Relaxed crystal structures

HfTiV4 (F-43m), relaxed in PBE:
{"group": "F-43m", "cell": {"a": 7.219}, "sites": [["Hf", "4a", 0, 0, 0], ["Ti", "4c", 0.25, 0.25, 0.25], ["V", "16e", 0.6252, 0.6252, 0.6252]]}
